Relaxed structures from a DFT study of Si at the Σ5 (310)[001] symmetric tilt grain boundary in bcc Mo

They can include metastable forms and reference structures, such as a clean host or a free molecule. Learned potentials proposed many of the starting structures, and made any amorphous part.

A periodic cell (Mo129Si), relaxed in r2SCAN with the first 15 atoms held:
130
Lattice="7.8769 4.9818 0 -7.8769 4.9818 0 0 0 26.3914" pbc="T T T"
Mo -4.726 4.444 0
Mo -1.575 4.444 0
Mo 1.575 4.444 0
Mo 4.726 4.444 0
Mo 0 9.426 0
Mo -1.998 1.502 1.194
Mo 1.153 1.502 1.194
Mo -3.573 6.484 1.194
Mo -0.422 6.484 1.194
Mo 2.728 6.484 1.194
Mo -1.153 1.502 25.198
Mo 1.998 1.502 25.198
Mo -2.728 6.484 25.198
Mo 0.422 6.484 25.198
Mo 3.573 6.484 25.198
Mo -3.467 3.501 2.117
Mo -0.317 3.502 2.118
Mo 2.834 3.502 2.118
Mo -1.891 8.483 2.117
Mo 1.259 8.484 2.117
Mo -0.333 0.493 3.114
Mo -5.058 5.475 3.11
Mo -1.909 5.477 3.117
Mo 1.24 5.474 3.11
Mo 4.392 5.473 3.115
Mo -1.899 2.504 4.119
Mo 1.252 2.506 4.12
Mo -3.474 7.485 4.124
Mo -0.325 7.485 4.12
Mo 2.828 7.488 4.121
Mo -6.624 4.492 5.107
Mo -3.472 4.492 5.107
Mo -0.321 4.494 5.109
Mo 2.833 4.492 5.11
Mo 5.981 4.49 5.106
Mo -0.321 1.502 6.098
Mo -5.043 6.482 6.097
Mo -1.897 6.488 6.118
Mo 1.251 6.481 6.093
Mo 4.402 6.483 6.101
Mo -5.043 3.5 7.113
Mo -1.896 3.503 7.109
Mo 1.257 3.502 7.114
Mo 4.406 3.501 7.108
Mo -0.321 8.48 7.097
Mo -6.608 5.496 8.092
Mo -3.468 5.494 8.107
Mo -0.315 5.494 8.107
Mo 2.832 5.491 8.106
Mo 5.982 5.499 8.095
Mo -3.463 2.495 9.087
Mo -0.314 2.504 9.082
Mo 2.839 2.491 9.09
Mo -1.894 7.489 9.131
Mo 1.267 7.466 9.073
Mo -0.293 9.511 10.034
Mo -5.036 4.511 10.092
Mo -1.902 4.494 10.102
Mo 1.255 4.506 10.094
Mo 4.406 4.504 10.1
Mo -1.873 1.465 11.111
Mo 1.277 1.502 11.091
Mo -3.434 6.494 11.12
Mo -0.31 6.485 11.095
Mo 2.839 6.473 11.105
Si -1.829 8.546 11.87
Mo -3.571 3.472 11.997
Mo -0.4 3.485 11.993
Mo 2.743 3.477 12.011
Mo 1.144 8.488 11.982
Mo -0.011 0.517 13.189
Mo 4.732 5.393 13.197
Mo -4.717 5.511 13.198
Mo -1.585 5.48 13.196
Mo 1.556 5.497 13.206
Mo -1.231 8.392 14.316
Mo -2.752 3.444 14.38
Mo 0.392 3.443 14.391
Mo 3.512 3.439 14.41
Mo 1.985 8.425 14.371
Mo -1.292 1.442 15.294
Mo 1.854 1.442 15.301
Mo -2.874 6.424 15.307
Mo 0.28 6.442 15.288
Mo 3.448 6.432 15.275
Mo -4.425 4.46 16.296
Mo -1.267 4.462 16.3
Mo 1.883 4.47 16.298
Mo 5.038 4.457 16.292
Mo 0.29 9.435 16.273
Mo -2.849 2.452 17.3
Mo 0.301 2.451 17.304
Mo 3.454 2.455 17.315
Mo -1.271 7.443 17.292
Mo 1.874 7.443 17.302
Mo -5.995 5.458 18.288
Mo -2.842 5.455 18.292
Mo 0.307 5.459 18.29
Mo 3.459 5.46 18.282
Mo 6.607 5.454 18.282
Mo -4.416 3.47 19.281
Mo -1.267 3.468 19.282
Mo 1.885 3.472 19.284
Mo 5.039 3.467 19.281
Mo 0.311 8.452 19.274
Mo 0.312 1.473 20.292
Mo -4.415 6.453 20.293
Mo -1.264 6.456 20.288
Mo 1.887 6.455 20.292
Mo 5.038 6.454 20.291
Mo -5.984 4.468 21.285
Mo -2.833 4.467 21.286
Mo 0.317 4.468 21.286
Mo 3.466 4.468 21.284
Mo 6.618 4.467 21.284
Mo -1.256 2.485 22.272
Mo 1.895 2.486 22.27
Mo -2.831 7.467 22.27
Mo 0.321 7.468 22.268
Mo 3.47 7.467 22.27
Mo 0.33 0.48 23.277
Mo -4.396 5.462 23.279
Mo -1.245 5.463 23.277
Mo 1.905 5.462 23.278
Mo 5.056 5.462 23.278
Mo -2.836 3.495 24.277
Mo 0.315 3.495 24.278
Mo 3.466 3.495 24.276
Mo -1.261 8.476 24.278
Mo 1.89 8.476 24.277

A periodic cell (Mo130Si), relaxed in r2SCAN with the first 15 atoms held:
131
Lattice="7.8769 4.9818 0 -7.8769 4.9818 0 0 0 26.3914" pbc="T T T"
Mo -4.726 4.444 0
Mo -1.575 4.444 0
Mo 1.575 4.444 0
Mo 4.726 4.444 0
Mo 0 9.426 0
Mo -1.998 1.502 1.194
Mo 1.153 1.502 1.194
Mo -3.573 6.484 1.194
Mo -0.422 6.484 1.194
Mo 2.728 6.484 1.194
Mo -1.153 1.502 25.198
Mo 1.998 1.502 25.198
Mo -2.728 6.484 25.198
Mo 0.422 6.484 25.198
Mo 3.573 6.484 25.198
Mo -3.456 3.496 2.1
Mo -0.305 3.495 2.099
Mo 2.845 3.497 2.099
Mo -1.88 8.479 2.098
Mo 1.271 8.478 2.098
Mo -0.32 0.485 3.096
Mo -5.046 5.466 3.093
Mo -1.893 5.466 3.096
Mo 1.257 5.467 3.096
Mo 4.407 5.467 3.095
Mo -1.879 2.495 4.096
Mo 1.273 2.496 4.094
Mo -3.452 7.478 4.094
Mo -0.301 7.477 4.098
Mo 2.848 7.478 4.098
Mo -6.597 4.477 5.073
Mo -3.444 4.48 5.078
Mo -0.296 4.481 5.078
Mo 2.856 4.482 5.076
Mo 6.007 4.481 5.076
Mo -0.289 1.49 6.063
Mo -5.015 6.468 6.055
Mo -1.862 6.471 6.064
Mo 1.285 6.471 6.068
Mo 4.435 6.474 6.064
Mo -5.011 3.489 7.072
Mo -1.858 3.492 7.07
Mo 1.29 3.488 7.064
Mo 4.447 3.49 7.056
Mo -0.282 8.467 7.072
Mo -6.574 5.469 8.042
Mo -3.423 5.475 8.058
Mo -0.277 5.479 8.067
Mo 2.876 5.49 8.06
Mo 6.038 5.487 8.058
Mo -3.421 2.485 9.045
Mo -0.27 2.485 9.035
Mo 2.895 2.479 8.994
Mo -1.831 7.457 9.037
Mo 1.306 7.462 9.052
Mo 1.305 4.498 10.018
Mo 4.504 4.528 9.985
Mo -4.987 4.472 10.051
Mo -1.848 4.482 10.056
Mo -0.269 9.458 10.054
Mo 1.339 1.442 10.927
Mo -3.378 6.434 11.023
Mo -1.817 1.487 11.076
Mo -0.256 6.45 11.078
Mo 2.877 6.481 11.072
Mo 3.027 3.577 11.765
Mo -3.489 3.454 11.977
Mo -0.312 3.49 11.965
Mo -1.907 8.445 11.971
Mo 1.214 8.45 11.983
Mo -0.044 0.495 13.237
Si 1.577 2.377 13.196
Mo 1.58 5.379 13.194
Mo -4.674 5.479 13.155
Mo -1.589 5.512 13.198
Mo 4.749 5.51 13.191
Mo -2.813 3.462 14.422
Mo 3.466 3.49 14.429
Mo -1.233 8.436 14.416
Mo 1.943 8.447 14.411
Mo 0.132 3.578 14.63
Mo -2.905 6.47 15.317
Mo 0.279 6.482 15.32
Mo 3.413 6.451 15.315
Mo -1.342 1.453 15.368
Mo 1.816 1.443 15.465
Mo -4.454 4.479 16.339
Mo 5.001 4.484 16.336
Mo 0.264 9.456 16.341
Mo -1.35 4.532 16.406
Mo 1.85 4.501 16.376
Mo -1.301 7.469 17.347
Mo 1.85 7.465 17.341
Mo -2.89 2.478 17.354
Mo 0.262 2.48 17.398
Mo 3.427 2.487 17.358
Mo -2.883 5.488 18.336
Mo 0.279 5.492 18.333
Mo 3.432 5.481 18.327
Mo 6.578 5.478 18.337
Mo -6.025 5.471 18.352
Mo -4.443 3.487 19.321
Mo -1.295 3.491 19.336
Mo 1.861 3.489 19.328
Mo 5.01 3.494 19.323
Mo 0.286 8.471 19.32
Mo 0.289 1.487 20.338
Mo -4.437 6.473 20.329
Mo -1.284 6.475 20.329
Mo 1.867 6.473 20.324
Mo 5.013 6.474 20.327
Mo -6.001 4.478 21.32
Mo -2.852 4.482 21.317
Mo 0.3 4.482 21.316
Mo 3.451 4.481 21.315
Mo 6.601 4.481 21.316
Mo -1.272 2.497 22.3
Mo 1.88 2.498 22.299
Mo -2.846 7.478 22.297
Mo 0.304 7.479 22.295
Mo 3.453 7.478 22.295
Mo 0.321 0.486 23.299
Mo -4.405 5.469 23.296
Mo -1.255 5.468 23.296
Mo 1.895 5.469 23.297
Mo 5.046 5.467 23.295
Mo -2.846 3.496 24.296
Mo 0.305 3.498 24.295
Mo 3.455 3.496 24.296
Mo -1.271 8.479 24.294
Mo 1.88 8.479 24.297

A periodic cell (Mo129Si), relaxed in r2SCAN with the first 15 atoms held:
130
Lattice="7.8769 4.9818 0 -7.8769 4.9818 0 0 0 26.3914" pbc="T T T"
Mo -4.726 4.444 0
Mo -1.575 4.444 0
Mo 1.575 4.444 0
Mo 4.726 4.444 0
Mo 0 9.426 0
Mo -1.998 1.502 1.194
Mo 1.153 1.502 1.194
Mo -3.573 6.484 1.194
Mo -0.422 6.484 1.194
Mo 2.728 6.484 1.194
Mo -1.153 1.502 25.198
Mo 1.998 1.502 25.198
Mo -2.728 6.484 25.198
Mo 0.422 6.484 25.198
Mo 3.573 6.484 25.198
Mo -3.476 3.499 2.115
Mo -0.326 3.499 2.117
Mo 2.824 3.499 2.116
Mo -1.902 8.481 2.114
Mo 1.249 8.482 2.116
Mo -0.348 0.489 3.113
Mo -5.074 5.471 3.111
Mo -1.924 5.471 3.113
Mo 1.228 5.471 3.112
Mo 4.378 5.471 3.113
Mo -1.921 2.499 4.119
Mo 1.229 2.499 4.119
Mo -3.496 7.48 4.12
Mo -0.345 7.48 4.119
Mo 2.806 7.48 4.118
Mo -6.65 4.486 5.104
Mo -3.498 4.484 5.101
Mo -0.348 4.484 5.107
Mo 2.802 4.485 5.105
Mo 5.953 4.485 5.104
Mo -0.356 1.495 6.102
Mo -5.083 6.477 6.095
Mo -1.93 6.474 6.096
Mo 1.219 6.474 6.096
Mo 4.37 6.476 6.098
Mo -5.086 3.491 7.1
Mo -1.934 3.493 7.111
Mo 1.211 3.497 7.11
Mo 4.365 3.496 7.106
Mo -0.36 8.474 7.108
Mo -6.669 5.486 8.102
Mo -3.517 5.482 8.082
Mo -0.359 5.487 8.104
Mo 2.79 5.483 8.106
Mo 5.942 5.484 8.104
Mo -3.517 2.477 9.081
Mo -0.362 2.489 9.102
Mo 2.778 2.493 9.076
Mo -1.932 7.471 9.074
Mo 1.217 7.469 9.077
Mo -5.115 4.484 10.072
Mo -1.97 4.491 10.08
Mo 1.19 4.502 10.111
Mo 4.356 4.499 10.092
Mo -0.375 9.473 10.098
Mo -3.53 6.47 11.026
Mo -1.912 1.49 11.106
Mo 1.218 1.494 11.09
Mo -0.369 6.465 11.115
Mo 2.807 6.465 11.098
Mo -3.604 3.477 11.995
Mo 2.692 3.485 12.013
Mo -2.039 8.445 12.011
Mo 1.126 8.444 12.007
Mo -0.502 3.565 12.058
Si -1.881 5.593 12.993
Mo 0.014 0.527 13.196
Mo -4.734 5.513 13.164
Mo 1.592 5.491 13.233
Mo 4.723 5.5 13.199
Mo 0.478 3.441 14.388
Mo 3.611 3.448 14.391
Mo -2.639 3.532 14.362
Mo -1.111 8.405 14.37
Mo 2.04 8.455 14.379
Mo -1.233 1.471 15.294
Mo 1.925 1.471 15.306
Mo -2.77 6.439 15.291
Mo 0.373 6.438 15.336
Mo 3.515 6.458 15.302
Mo -4.34 4.487 16.283
Mo -1.176 4.472 16.318
Mo 1.962 4.472 16.313
Mo 5.104 4.475 16.296
Mo 0.367 9.464 16.293
Mo -2.791 2.472 17.3
Mo 0.367 2.463 17.316
Mo 3.513 2.473 17.318
Mo -1.213 7.45 17.309
Mo 1.939 7.454 17.295
Mo -5.938 5.465 18.29
Mo -2.789 5.472 18.292
Mo 0.367 5.466 18.306
Mo 3.517 5.471 18.29
Mo 6.662 5.467 18.292
Mo -4.364 3.482 19.284
Mo -1.216 3.479 19.285
Mo 1.936 3.479 19.292
Mo 5.088 3.478 19.283
Mo 0.36 8.462 19.281
Mo 0.355 1.48 20.294
Mo -4.371 6.464 20.296
Mo -1.221 6.463 20.297
Mo 1.93 6.468 20.292
Mo 5.08 6.463 20.293
Mo -5.951 4.475 21.287
Mo -2.801 4.473 21.286
Mo 0.349 4.474 21.29
Mo 3.502 4.476 21.288
Mo 6.652 4.474 21.289
Mo -1.23 2.49 22.274
Mo 1.922 2.49 22.274
Mo -2.804 7.472 22.272
Mo 0.346 7.473 22.272
Mo 3.498 7.473 22.273
Mo 0.348 0.483 23.279
Mo -4.379 5.466 23.28
Mo -1.229 5.466 23.28
Mo 1.922 5.466 23.279
Mo 5.073 5.465 23.279
Mo -2.825 3.496 24.277
Mo 0.326 3.495 24.279
Mo 3.477 3.496 24.278
Mo -1.248 8.478 24.279
Mo 1.903 8.477 24.277

A periodic cell (Mo129Si), relaxed in r2SCAN with the first 15 atoms held:
130
Lattice="7.8769 4.9818 0 -7.8769 4.9818 0 0 0 26.3914" pbc="T T T"
Mo -4.726 4.444 0
Mo -1.575 4.444 0
Mo 1.575 4.444 0
Mo 4.726 4.444 0
Mo 0 9.426 0
Mo -1.998 1.502 1.194
Mo 1.153 1.502 1.194
Mo -3.573 6.484 1.194
Mo -0.422 6.484 1.194
Mo 2.728 6.484 1.194
Mo -1.153 1.502 25.198
Mo 1.998 1.502 25.198
Mo -2.728 6.484 25.198
Mo 0.422 6.484 25.198
Mo 3.573 6.484 25.198
Mo -3.471 3.496 2.116
Mo -0.321 3.496 2.112
Mo 2.831 3.496 2.116
Mo -1.896 8.478 2.115
Mo 1.256 8.479 2.109
Mo -0.338 0.484 3.113
Mo -5.065 5.465 3.114
Mo -1.915 5.467 3.115
Mo 1.238 5.467 3.112
Mo 4.388 5.466 3.113
Mo -1.904 2.494 4.119
Mo 1.249 2.493 4.121
Mo -3.482 7.474 4.119
Mo -0.334 7.474 4.123
Mo 2.82 7.476 4.12
Mo -6.629 4.475 5.099
Mo -3.48 4.482 5.114
Mo -0.333 4.475 5.1
Mo 2.819 4.477 5.106
Mo 5.972 4.476 5.105
Mo -0.332 1.481 6.103
Mo -5.058 6.466 6.09
Mo -1.906 6.467 6.095
Mo 1.242 6.465 6.102
Mo 4.394 6.466 6.098
Mo -5.061 3.482 7.105
Mo -1.905 3.481 7.1
Mo 1.243 3.48 7.104
Mo 4.393 3.484 7.1
Mo -0.331 8.46 7.107
Mo -6.636 5.463 8.09
Mo -3.481 5.479 8.126
Mo -0.322 5.463 8.095
Mo 2.823 5.476 8.105
Mo 5.973 5.474 8.101
Mo -3.48 2.452 9.089
Mo -0.332 2.469 9.081
Mo 2.809 2.481 9.062
Mo -1.892 7.462 9.069
Mo 1.247 7.45 9.082
Mo -5.072 4.466 10.072
Mo -1.898 4.458 10.063
Mo 1.247 4.488 10.093
Mo 4.381 4.461 10.093
Mo -0.339 9.465 10.098
Si -3.467 6.42 10.996
Mo -1.874 1.463 11.095
Mo 1.306 1.468 11.078
Mo -0.359 6.45 11.088
Mo 2.832 6.464 11.109
Mo 2.752 3.44 11.999
Mo -3.533 3.528 11.978
Mo -0.391 3.463 11.994
Mo -2.038 8.415 12.017
Mo 1.144 8.446 12.007
Mo -0.014 0.536 13.177
Mo -1.568 5.478 13.196
Mo 1.58 5.493 13.2
Mo 4.727 5.516 13.182
Mo -4.696 5.59 13.2
Mo -2.731 3.46 14.387
Mo 0.419 3.476 14.391
Mo 3.556 3.499 14.409
Mo -1.158 8.456 14.373
Mo 2.006 8.494 14.367
Mo -1.257 1.478 15.31
Mo 1.9 1.49 15.298
Mo -2.834 6.474 15.286
Mo 0.319 6.47 15.296
Mo 3.465 6.476 15.291
Mo -4.389 4.502 16.296
Mo -1.244 4.499 16.299
Mo 1.907 4.502 16.308
Mo 5.063 4.498 16.306
Mo 0.34 9.483 16.297
Mo -2.823 2.488 17.309
Mo 0.326 2.49 17.312
Mo 3.478 2.489 17.308
Mo -1.246 7.47 17.304
Mo 1.904 7.474 17.3
Mo -5.972 5.486 18.289
Mo -2.822 5.486 18.287
Mo 0.328 5.487 18.292
Mo 3.479 5.488 18.291
Mo 6.63 5.484 18.295
Mo -4.398 3.496 19.284
Mo -1.246 3.494 19.285
Mo 1.905 3.495 19.288
Mo 5.056 3.494 19.285
Mo 0.329 8.476 19.282
Mo 0.329 1.493 20.295
Mo -4.397 6.477 20.296
Mo -1.246 6.476 20.293
Mo 1.904 6.477 20.292
Mo 5.055 6.476 20.295
Mo -5.971 4.485 21.287
Mo -2.821 4.485 21.287
Mo 0.33 4.485 21.288
Mo 3.481 4.486 21.288
Mo 6.632 4.484 21.288
Mo -1.245 2.499 22.272
Mo 1.905 2.499 22.273
Mo -2.821 7.482 22.273
Mo 0.33 7.481 22.271
Mo 3.481 7.482 22.273
Mo 0.337 0.489 23.279
Mo -4.389 5.471 23.28
Mo -1.239 5.471 23.278
Mo 1.911 5.472 23.278
Mo 5.062 5.471 23.279
Mo -2.832 3.5 24.278
Mo 0.318 3.499 24.279
Mo 3.468 3.5 24.278
Mo -1.258 8.481 24.278
Mo 1.894 8.481 24.278

A periodic cell (Mo129Si), relaxed in r2SCAN with the first 15 atoms held:
130
Lattice="7.8769 4.9818 0 -7.8769 4.9818 0 0 0 26.3914" pbc="T T T"
Mo -4.726 4.444 0
Mo -1.575 4.444 0
Mo 1.575 4.444 0
Mo 4.726 4.444 0
Mo 0 9.426 0
Mo -1.998 1.502 1.194
Mo 1.153 1.502 1.194
Mo -3.573 6.484 1.194
Mo -0.422 6.484 1.194
Mo 2.728 6.484 1.194
Mo -1.153 1.502 25.198
Mo 1.998 1.502 25.198
Mo -2.728 6.484 25.198
Mo 0.422 6.484 25.198
Mo 3.573 6.484 25.198
Mo -3.472 3.5 2.117
Mo -0.321 3.497 2.114
Mo 2.83 3.499 2.116
Mo -1.896 8.48 2.121
Mo 1.255 8.479 2.12
Mo -0.339 0.487 3.113
Mo -5.067 5.471 3.118
Mo -1.916 5.47 3.115
Mo 1.236 5.468 3.116
Mo 4.39 5.47 3.114
Mo -1.909 2.495 4.122
Mo 1.244 2.495 4.123
Mo -3.481 7.476 4.117
Mo -0.333 7.482 4.131
Mo 2.814 7.478 4.117
Mo -6.636 4.48 5.104
Mo -3.484 4.478 5.112
Mo -0.333 4.48 5.105
Mo 2.817 4.481 5.111
Mo 5.97 4.479 5.105
Mo -0.336 1.488 6.093
Mo -5.061 6.47 6.101
Mo -1.913 6.468 6.098
Mo 1.242 6.471 6.1
Mo 4.388 6.468 6.099
Mo -5.061 3.481 7.101
Mo -1.911 3.492 7.108
Mo 1.24 3.492 7.105
Mo 4.385 3.482 7.1
Mo -0.339 8.471 7.135
Mo -6.629 5.484 8.091
Mo -3.484 5.481 8.103
Mo -0.333 5.456 8.103
Mo 2.813 5.476 8.098
Mo 5.95 5.487 8.075
Mo -0.332 2.441 9.098
Mo -3.483 2.488 9.08
Mo 2.812 2.483 9.087
Mo -1.927 7.446 9.064
Mo 1.247 7.459 9.076
Si -0.366 9.473 10.025
Mo -5.101 4.49 10.083
Mo -1.929 4.495 10.092
Mo 1.244 4.492 10.088
Mo 4.419 4.493 10.078
Mo -1.885 1.485 11.077
Mo 1.258 1.482 11.094
Mo -3.467 6.471 11.097
Mo -0.327 6.489 11.062
Mo 2.829 6.466 11.081
Mo -3.579 3.476 11.996
Mo -0.418 3.492 12
Mo 2.738 3.486 11.995
Mo -1.965 8.485 11.976
Mo 1.157 8.452 11.983
Mo 0.013 0.536 13.202
Mo -4.728 5.522 13.192
Mo -1.576 5.532 13.185
Mo 1.588 5.53 13.186
Mo 4.751 5.521 13.18
Mo -2.718 3.48 14.377
Mo 0.443 3.485 14.377
Mo 3.586 3.468 14.375
Mo -1.153 8.445 14.368
Mo 1.999 8.452 14.362
Mo -1.25 1.477 15.289
Mo 1.897 1.472 15.301
Mo -2.827 6.457 15.309
Mo 0.325 6.461 15.303
Mo 3.477 6.459 15.299
Mo -4.385 4.486 16.298
Mo -1.232 4.487 16.296
Mo 1.92 4.49 16.298
Mo 5.07 4.49 16.298
Mo 0.341 9.469 16.295
Mo -2.816 2.481 17.304
Mo 0.336 2.48 17.304
Mo 3.486 2.481 17.306
Mo -1.239 7.463 17.303
Mo 1.912 7.463 17.303
Mo -5.967 5.478 18.291
Mo -2.816 5.478 18.293
Mo 0.335 5.476 18.291
Mo 3.487 5.477 18.29
Mo 6.637 5.478 18.288
Mo -4.391 3.487 19.283
Mo -1.24 3.488 19.283
Mo 1.91 3.488 19.284
Mo 5.06 3.488 19.283
Mo 0.335 8.469 19.282
Mo 0.334 1.488 20.293
Mo -4.392 6.47 20.293
Mo -1.241 6.471 20.293
Mo 1.909 6.47 20.293
Mo 5.06 6.471 20.293
Mo -5.967 4.48 21.287
Mo -2.816 4.48 21.287
Mo 0.335 4.48 21.286
Mo 3.486 4.48 21.287
Mo 6.636 4.481 21.286
Mo -1.242 2.496 22.271
Mo 1.908 2.495 22.272
Mo -2.817 7.478 22.272
Mo 0.333 7.478 22.271
Mo 3.483 7.478 22.271
Mo 0.338 0.488 23.279
Mo -4.388 5.469 23.278
Mo -1.237 5.47 23.278
Mo 1.914 5.469 23.279
Mo 5.065 5.47 23.278
Mo -2.831 3.498 24.277
Mo 0.32 3.498 24.277
Mo 3.47 3.498 24.278
Mo -1.256 8.481 24.278
Mo 1.894 8.48 24.278

A periodic cell (Mo130Si), relaxed in r2SCAN with the first 15 atoms held:
131
Lattice="7.8769 4.9818 0 -7.8769 4.9818 0 0 0 26.3914" pbc="T T T"
Mo -4.726 4.444 0
Mo -1.575 4.444 0
Mo 1.575 4.444 0
Mo 4.726 4.444 0
Mo 0 9.426 0
Mo -1.998 1.502 1.194
Mo 1.153 1.502 1.194
Mo -3.573 6.484 1.194
Mo -0.422 6.484 1.194
Mo 2.728 6.484 1.194
Mo -1.153 1.502 25.198
Mo 1.998 1.502 25.198
Mo -2.728 6.484 25.198
Mo 0.422 6.484 25.198
Mo 3.573 6.484 25.198
Mo -3.494 3.483 2.102
Mo -0.344 3.483 2.1
Mo 2.808 3.483 2.1
Mo -1.919 8.465 2.102
Mo 1.232 8.465 2.098
Mo -0.376 0.464 3.093
Mo -5.102 5.446 3.091
Mo -1.951 5.447 3.092
Mo 1.2 5.446 3.096
Mo 4.351 5.444 3.095
Mo -1.962 2.467 4.097
Mo 1.189 2.465 4.099
Mo -3.536 7.447 4.102
Mo -0.387 7.447 4.1
Mo 2.764 7.445 4.099
Mo -6.701 4.439 5.069
Mo -3.551 4.441 5.074
Mo -0.4 4.441 5.073
Mo 2.753 4.443 5.077
Mo 5.901 4.446 5.079
Mo -0.418 1.443 6.067
Mo -5.141 6.424 6.064
Mo -1.991 6.427 6.062
Mo 1.161 6.426 6.069
Mo 4.311 6.422 6.072
Mo -5.16 3.43 7.07
Mo -2.016 3.439 7.071
Mo 1.142 3.441 7.067
Mo 4.295 3.435 7.082
Mo -0.435 8.411 7.073
Mo -6.758 5.409 8.021
Mo -3.595 5.41 8.045
Mo -0.439 5.408 8.049
Mo 2.715 5.413 8.068
Mo 5.848 5.419 8.067
Mo -0.483 2.44 9.018
Mo 2.698 2.424 9.021
Mo -2.035 7.401 9.036
Mo 1.119 7.393 9.038
Mo -3.605 2.407 9.057
Mo -5.239 4.376 10.018
Mo -0.501 9.37 10.048
Mo -2.061 4.409 10.064
Mo 1.138 4.413 10.053
Mo 4.271 4.399 10.097
Mo 1.008 1.464 10.857
Mo -2.038 1.44 11.044
Mo -3.664 6.338 10.985
Mo -0.434 6.337 10.968
Mo 2.735 6.371 11.039
Mo -3.779 3.446 12.046
Mo -0.517 3.49 12.017
Mo 0.897 8.228 12.046
Mo 2.631 3.319 12.075
Mo -2.156 8.334 12.06
Si -5.604 5.283 12.511
Mo -0.198 0.582 13.114
Mo 1.694 5.528 13.24
Mo 4.721 5.533 13.185
Mo -1.152 5.686 13.337
Mo -3.667 6.002 13.614
Mo -2.573 3.539 14.372
Mo 0.528 3.497 14.406
Mo -1.107 8.542 14.426
Mo 2.164 8.594 14.399
Mo 3.637 3.59 14.46
Mo -1.151 1.549 15.338
Mo 2.063 1.553 15.279
Mo 3.583 6.576 15.324
Mo 0.488 6.571 15.365
Mo -2.557 6.605 15.63
Mo -4.228 4.569 16.346
Mo 0.477 9.561 16.3
Mo -1.08 4.525 16.37
Mo 2.017 4.57 16.351
Mo 5.173 4.588 16.377
Mo 0.454 2.536 17.342
Mo -2.702 2.557 17.344
Mo 2.036 7.545 17.337
Mo 3.577 2.564 17.383
Mo -1.083 7.562 17.408
Mo -5.862 5.547 18.315
Mo 0.452 5.539 18.342
Mo 6.742 5.545 18.331
Mo 3.584 5.551 18.328
Mo -2.706 5.525 18.394
Mo -4.297 3.543 19.318
Mo -1.146 3.537 19.33
Mo 1.994 3.541 19.326
Mo 5.149 3.551 19.344
Mo 0.44 8.535 19.326
Mo 0.41 1.536 20.326
Mo -4.32 6.517 20.333
Mo -1.163 6.518 20.341
Mo 1.985 6.517 20.328
Mo 5.136 6.521 20.323
Mo -5.904 4.52 21.311
Mo -2.753 4.512 21.332
Mo 0.399 4.518 21.317
Mo 3.546 4.521 21.316
Mo 6.698 4.52 21.317
Mo -1.192 2.525 22.295
Mo 1.958 2.526 22.296
Mo -2.769 7.507 22.299
Mo 0.385 7.511 22.296
Mo 3.535 7.509 22.294
Mo 0.372 0.508 23.295
Mo -4.355 5.49 23.297
Mo -1.203 5.489 23.301
Mo 1.948 5.489 23.296
Mo 5.098 5.49 23.292
Mo -2.814 3.505 24.298
Mo 0.337 3.507 24.292
Mo 3.489 3.509 24.292
Mo -1.237 8.49 24.293
Mo 1.913 8.491 24.29
